Relaxed point defects in Ba4In2Te2Se5 (P4/mbm)

Each is one defect in a periodic cell, named by the atoms that it adds and removes. Nearby atoms may have rearranged, and its site needn't be the most stable one. Unless it was free, the lattice is the bulk crystal's, which may come from another functional.

Ag in place of one In atom (AgBa16In7Se20Te8, charge -2), relaxed in r2SCAN+rVV10:
52
Lattice="-8.6053 -8.6053 0 8.6053 -8.6053 0 0 -8.6053 11.3377" pbc="T T T"
Ba -1.307 -14.22 0.038
Ba 1.313 -11.599 0.034
Ba -2.964 -9.939 0.037
Ba -5.638 -7.268 0.044
Ba -1.326 -5.627 0.024
Ba 1.326 -2.977 0.019
Se -2.964 -15.885 2.191
Se 1.371 -14.27 2.196
Se -1.367 -11.535 2.179
Se 2.967 -9.949 2.188
Se 7.216 -11.514 2.265
Se -5.687 -9.998 2.282
Se -2.916 -7.23 2.289
Se 1.39 -5.685 2.273
Ba 0.014 -17.039 3.266
Ba -4.117 -12.907 3.261
Ba 4.141 -12.913 3.267
Ba 0.005 -8.781 3.264
In -4.303 -8.615 3.921
In 4.305 -8.614 3.915
In 0.002 -4.293 3.9
Ag 0 -12.879 3.993
Te 1.556 -19.95 5.677
Te -2.747 -18.772 5.686
Te -5.859 -15.648 5.671
Te 2.733 -15.633 5.663
Te -1.641 -14.549 5.704
Te 1.645 -11.261 5.719
Te -2.731 -10.182 5.675
Te -1.556 -5.868 5.66
In 0.004 -12.915 7.24
In -0.001 -21.525 7.427
In 4.304 -17.2 7.421
In -4.307 -17.201 7.452
Ba -0.056 -17.156 8.047
Ba -4.254 -12.954 8.046
Ba 4.238 -12.858 8.048
Ba 0.039 -8.666 8.047
Se 1.342 -14.252 9.045
Se -1.338 -11.579 9.044
Se -1.38 -20.143 9.074
Se 2.924 -18.582 9.068
Se 5.686 -15.825 9.075
Se -7.225 -14.294 9.081
Se -2.957 -15.857 9.172
Se 2.959 -9.938 9.173
Ba 5.648 -18.555 11.296
Se 0.011 -17.191 11.312
Ba 2.957 -15.864 11.297
Se -4.285 -12.898 11.314
Se 4.285 -12.918 11.315
Se -0.009 -8.624 11.317

Ag in place of one In atom (AgBa16In7Se20Te8, atomic moments summing to 1.3 μB), relaxed in r2SCAN+rVV10:
52
Lattice="-8.6053 -8.6053 0 8.6053 -8.6053 0 0 -8.6053 11.3377" pbc="T T T"
Se 4.289 -12.924 0.013
Ba 5.637 -9.937 0.002
Se -8.597 -8.606 0.004
Se -0.013 -8.605 0.008
Ba 2.975 -7.278 0.004
Ba -1.331 -5.642 0.033
Ba 1.325 -2.983 0.024
Se -1.306 -11.577 2.14
Se -2.924 -15.858 2.22
Se 1.313 -14.159 2.166
Se 2.953 -9.984 2.219
Se 7.226 -11.523 2.264
Se -5.672 -9.983 2.258
Se -2.934 -7.25 2.268
Se 1.379 -5.68 2.265
Ba 0.019 -17.147 3.27
Ba -4.226 -12.91 3.26
Ba 4.261 -12.905 3.302
Ba 0.02 -8.676 3.285
Ag 0.039 -12.801 3.926
In -4.301 -8.621 3.931
In 4.315 -8.614 3.894
In 0.002 -4.299 3.912
Te -1.505 -14.447 5.627
Te 2.747 -7.049 5.646
Te 1.564 -19.95 5.675
Te -2.742 -18.765 5.677
Te 2.723 -15.639 5.66
Te 1.599 -11.373 5.735
Te -2.721 -10.189 5.673
Te -1.569 -5.877 5.657
In -0.011 -21.526 7.417
In -4.315 -17.206 7.428
In 4.302 -17.205 7.409
In 0.003 -12.934 7.418
Ba -4.32 -12.903 8.048
Ba -0.011 -17.209 8.06
Ba 4.269 -12.906 8.072
Ba -0.011 -8.628 8.069
Se -1.384 -20.142 9.068
Se 2.935 -18.57 9.077
Se -2.932 -15.799 9.064
Se 5.67 -15.842 9.079
Se -7.235 -14.295 9.073
Se 1.352 -14.299 9.119
Se -1.39 -11.577 9.101
Se 2.931 -9.954 9.116
Ba -1.338 -22.836 11.315
Ba 1.321 -20.174 11.32
Ba -2.987 -18.544 11.334
Ba -5.633 -15.886 11.335
Se 4.287 -12.907 11.336

Ag in place of one In atom (AgBa16In7Se20Te8, charge +2), loosely relaxed in r2SCAN+rVV10:
52
Lattice="-8.6053 -8.6053 0 8.6053 -8.6053 0 0 -8.6053 11.3377" pbc="T T T"
Se -0.027 -17.216 0.051
Se 4.273 -4.33 0.052
Ba -5.785 -7.221 0.233
Ba -2.904 -10.114 0.259
Se -2.949 -15.864 2.249
Se 7.2 -11.589 2.208
Se 2.916 -10.022 2.169
Se -2.95 -7.277 2.233
Se 1.314 -5.701 2.214
Se 0.763 -13.888 2.314
Se -5.723 -10.029 2.277
Se -0.954 -12.097 2.383
Ba -0.117 -17.317 3.301
Ba -4.395 -13.029 3.304
Ba 4.29 -12.864 3.289
Ba 0.069 -8.648 3.296
In 4.265 -8.656 3.854
In -4.33 -8.638 3.899
In -0.065 -4.364 3.899
Ag 0.37 -12.841 4.638
Te 2.678 -15.625 5.579
Te -2.72 -10.235 5.579
Te 5.86 -10.21 5.628
Te 2.701 -7.05 5.614
Te -7.103 -11.395 5.654
Te -1.609 -5.913 5.657
Te -1.698 -14.603 5.886
Te 1.814 -11.062 6.006
In -4.279 -17.182 7.318
In 4.32 -17.194 7.304
In -0.064 -21.576 7.434
In 0.108 -12.78 7.438
Ba 0.147 -17.341 7.994
Ba -4.455 -12.746 7.996
Ba 4.299 -12.846 8.111
Ba 0.037 -8.585 8.111
Se -2.523 -15.408 8.245
Se 5.657 -15.84 8.983
Se -1.413 -11.539 9.047
Se -1.386 -20.128 9.086
Se 2.995 -18.505 9.07
Se -7.229 -14.286 9.101
Se 1.353 -14.294 9.062
Se -5.293 -18.207 9.389
Ba -1.434 -22.92 11.211
Ba 1.33 -20.163 11.213
Ba 5.615 -18.567 11.313
Se -0.093 -17.236 11.295
Ba 2.932 -15.896 11.31
Ba -1.354 -14.25 11.291
Se -4.341 -13.002 11.294
Ba 1.33 -11.563 11.298

Ag in place of one In atom (AgBa16In7Se20Te8, charge -4), relaxed in r2SCAN+rVV10:
52
Lattice="-8.6053 -8.6053 0 8.6053 -8.6053 0 0 -8.6053 11.3377" pbc="T T T"
Ba 2.958 -7.287 0.006
Ba 1.342 -2.978 0.023
Ba 1.238 -11.668 0.115
Ba -1.312 -5.616 0.054
Se 1.335 -14.283 2.075
Se -1.362 -11.591 2.07
Se -2.933 -15.874 2.207
Se 7.232 -11.507 2.248
Se -5.643 -9.959 2.246
Se 2.965 -9.958 2.241
Se -2.922 -7.238 2.243
Se 1.412 -5.675 2.278
Ba 4.143 -12.951 3.24
Ba -4.072 -12.858 3.248
Ba -0.025 -8.781 3.246
Ba 0.085 -17.005 3.25
Ag -0.005 -12.905 3.931
In 4.329 -8.613 3.922
In -4.256 -8.59 3.983
In 0.115 -4.173 3.965
Te 2.722 -15.454 5.487
Te -2.519 -10.23 5.474
Te -2.713 -18.773 5.681
Te -5.841 -15.64 5.669
Te -1.618 -14.549 5.688
Te 1.618 -11.295 5.695
Te -1.529 -5.862 5.698
Te 1.783 -19.731 5.794
In 0.005 -12.935 7.259
In 0.087 -21.452 7.356
In 3.996 -17.55 7.357
In -4.285 -17.202 7.444
Ba 4.255 -13.01 8.003
Ba -0.09 -8.666 7.999
Ba 0.072 -17.189 8.097
Ba -4.277 -12.833 8.094
Se -1.386 -20.153 9.014
Se 5.56 -15.968 9.018
Se -7.23 -14.303 9.034
Se -2.926 -15.841 9.137
Se 1.332 -14.258 9.085
Se -1.33 -11.602 9.071
Se 2.951 -9.967 9.113
Se 2.88 -18.628 9.541
Ba -1.362 -22.891 11.243
Ba 5.632 -18.559 11.309
Ba -2.968 -18.546 11.325
Se -0.027 -17.184 11.336
Ba -5.622 -15.891 11.33
Se -4.274 -12.946 11.33
Se 4.286 -12.922 11.278
Se 0.007 -8.637 11.274

Ag in place of one In atom (AgBa16In7Se20Te8, charge -1, atomic moments summing to 0.6 μB), relaxed in r2SCAN+rVV10:
52
Lattice="-8.6053 -8.6053 0 8.6053 -8.6053 0 0 -8.6053 11.3377" pbc="T T T"
Ba -1.321 -14.223 0.021
Se 4.287 -12.916 0.003
Ba 1.299 -11.586 0.026
Ba -2.953 -9.922 0.018
Ba -5.638 -7.283 0.02
Ba -1.328 -5.635 0.025
Ba 1.328 -2.981 0.02
Se -2.934 -15.878 2.216
Se 1.35 -14.258 2.181
Se -1.358 -11.53 2.172
Se 2.949 -9.965 2.211
Se 7.215 -11.529 2.263
Se -5.669 -10 2.265
Se -2.935 -7.23 2.273
Se 1.389 -5.678 2.269
Ba 0.034 -17.13 3.243
Ba -4.165 -12.907 3.253
Ba 4.193 -12.907 3.289
Ba -0.006 -8.721 3.259
Ag 0.046 -12.852 3.928
In -4.3 -8.622 3.923
In 4.303 -8.611 3.905
In -0.001 -4.3 3.906
Te -1.471 -14.541 5.64
Te 1.552 -19.945 5.676
Te -5.839 -15.621 5.657
Te 2.743 -15.633 5.663
Te 1.534 -11.259 5.721
Te -2.74 -10.194 5.68
Te 5.838 -10.181 5.678
Te -1.565 -5.877 5.66
In -0.01 -21.529 7.424
In -4.319 -17.204 7.433
In 4.304 -17.203 7.424
In 0.007 -12.918 7.355
Ba -0.01 -17.19 8.057
Ba -4.312 -12.914 8.057
Ba 4.26 -12.879 8.071
Ba 0.006 -8.647 8.063
Se -1.383 -20.142 9.071
Se 2.931 -18.578 9.086
Se -2.928 -15.801 9.067
Se 5.679 -15.831 9.085
Se -7.235 -14.296 9.081
Se 1.365 -14.264 9.089
Se -1.391 -11.597 9.083
Se 2.949 -9.937 9.147
Ba 5.637 -18.548 11.327
Se 0.01 -17.187 11.314
Ba 2.972 -15.871 11.326
Se 4.294 -12.907 11.329
Se -0.007 -8.627 11.319

Ag in place of one In atom (AgBa16In7Se20Te8, charge +1, atomic moments summing to 0.6 μB), relaxed in r2SCAN+rVV10:
52
Lattice="-8.6053 -8.6053 0 8.6053 -8.6053 0 0 -8.6053 11.3377" pbc="T T T"
Ba -1.374 -14.285 0.042
Ba 5.62 -9.976 -0.001
Se 8.58 -8.638 0.042
Ba 2.934 -7.293 0.004
Se 4.272 -4.333 0.043
Ba -2.947 -10.062 0.182
Ba -5.757 -7.243 0.195
Se 7.195 -11.59 2.234
Se 2.887 -10.041 2.188
Se -2.971 -7.281 2.235
Se 1.318 -5.692 2.23
Se -2.968 -15.898 2.27
Se -1.329 -11.739 2.325
Se -5.71 -10.026 2.294
Se 1.135 -14.232 2.351
Ba -0.029 -8.639 3.249
Ba -0.062 -17.276 3.302
Ba -4.345 -12.985 3.298
Ba 4.26 -12.955 3.265
Ag 0.559 -12.299 3.874
In 4.242 -8.683 3.873
In -4.325 -8.646 3.942
In -0.063 -4.361 3.913
Te 5.85 -10.229 5.626
Te 2.676 -7.065 5.602
Te 1.508 -20.001 5.671
Te 2.715 -15.648 5.668
Te -2.732 -10.202 5.677
Te -1.608 -5.92 5.676
Te -1.657 -14.593 5.944
Te 1.759 -11.202 5.95
In -4.319 -17.215 7.297
In -0.058 -21.579 7.449
In 4.334 -17.178 7.412
In 0.083 -12.847 7.402
Ba 0.165 -17.336 8.021
Ba -4.448 -12.732 8.023
Ba 4.313 -12.895 8.126
Ba 0.016 -8.593 8.118
Se -2.561 -15.443 8.251
Se -1.385 -20.137 9.09
Se 2.98 -18.522 9.145
Se 5.686 -15.829 9.094
Se -7.227 -14.295 9.104
Se 1.364 -14.287 9.092
Se -1.376 -11.55 9.066
Se -5.4 -18.296 9.303
Ba 1.279 -20.221 11.307
Se -0.095 -17.218 11.271
Ba -1.342 -14.241 11.298
Se -4.32 -13.005 11.269
Ba 1.331 -11.581 11.325
